Relaxed structures: Fm-3m Al(111) on Fm-3m Rb2S(111)

4 cells of Al(111) on 1 of Rb2S(111), with [1-10] along [10-1]; the film is strained by −3.0% and −3.0% in the plane and +2.5% along its normal. The learned potential PET-MAD placed the film on the substrate, for up to three pairs of terminations. DFT then relaxed up to 6 Å on each side of the interface, with the rest of the substrate held and the rest of the film rigid, and the same atoms of each slab alone.

The interface (24 Al, 10 Rb and 5 S atoms), relaxed in r2SCAN+rVV10:
39
Lattice="5.4566 0 0 -2.7283 4.7256 0 0 0 48" pbc="T T F"
Rb 2.728 1.582 6.977
S 0.002 3.163 8.142
Rb 0.002 0.004 9.3
Rb 0 3.15 11.523
S 0 0 12.636
Rb 2.728 1.575 13.75
Rb 0 0 15.978
S 2.728 1.575 17.092
Rb 0 3.15 18.206
Rb 2.728 1.575 20.433
S 0 3.15 21.547
Rb 0.005 0 22.534
Rb 0.029 3.158 24.926
S 0.034 0.007 25.824
Rb 2.761 1.583 26.244
Al 0.039 0.009 28.277
Al 2.763 0.006 29.275
Al -1.322 2.381 29.273
Al 1.388 2.382 29.269
Al 0.01 1.597 31.618
Al 2.723 1.614 31.607
Al -1.378 3.981 31.603
Al 1.381 3.972 31.618
Al 1.368 0.821 33.979
Al 4.097 0.821 33.979
Al 0.004 3.184 33.979
Al 2.732 3.184 33.979
Al 0.004 0.034 36.332
Al 2.732 0.034 36.332
Al -1.36 2.397 36.332
Al 1.368 2.397 36.332
Al 0.006 1.604 38.688
Al 2.734 1.604 38.688
Al -1.358 3.967 38.688
Al 1.37 3.967 38.688
Al 1.367 0.813 41.059
Al 4.095 0.813 41.059
Al 0.003 3.175 41.059
Al 2.731 3.175 41.059

The slab of Fm-3m Rb2S(111) alone (10 Rb and 5 S atoms), relaxed in r2SCAN+rVV10:
15
Lattice="5.4566 0 0 -2.7283 4.7256 0 0 0 33.6" pbc="T T F"
Rb 2.728 1.582 6.691
S 0.002 3.163 7.856
Rb 0.002 0.004 9.014
Rb 0 3.15 11.237
S 0 0 12.351
Rb 2.728 1.575 13.465
Rb 0 0 15.692
S 2.728 1.575 16.806
Rb 0 3.15 17.92
Rb 2.728 1.575 20.148
S 0 3.15 21.261
Rb -2.727 4.724 22.36
Rb 0 3.145 24.581
S -2.725 4.722 25.742
Rb 2.732 1.57 26.909

The strained slab of Fm-3m Al(111) alone (24 Al atoms), relaxed in r2SCAN+rVV10:
24
Lattice="5.4566 0 0 -2.7283 4.7256 0 0 0 25.6" pbc="T T F"
Al 0.024 0.027 6.863
Al 2.752 0.027 6.863
Al -1.34 2.389 6.863
Al 1.388 2.39 6.863
Al 0.021 1.604 9.263
Al 2.749 1.604 9.263
Al -1.343 3.966 9.263
Al 1.385 3.966 9.263
Al 1.394 0.811 11.621
Al 4.122 0.811 11.621
Al 0.029 3.174 11.621
Al 2.758 3.174 11.621
Al 0.029 0.023 13.974
Al 2.758 0.023 13.974
Al -1.335 2.386 13.974
Al 1.394 2.386 13.974
Al 0.031 1.594 16.33
Al 2.759 1.594 16.33
Al -1.333 3.957 16.33
Al 1.395 3.957 16.33
Al 1.392 0.802 18.701
Al 4.12 0.802 18.701
Al 0.028 3.165 18.701
Al 2.756 3.165 18.701
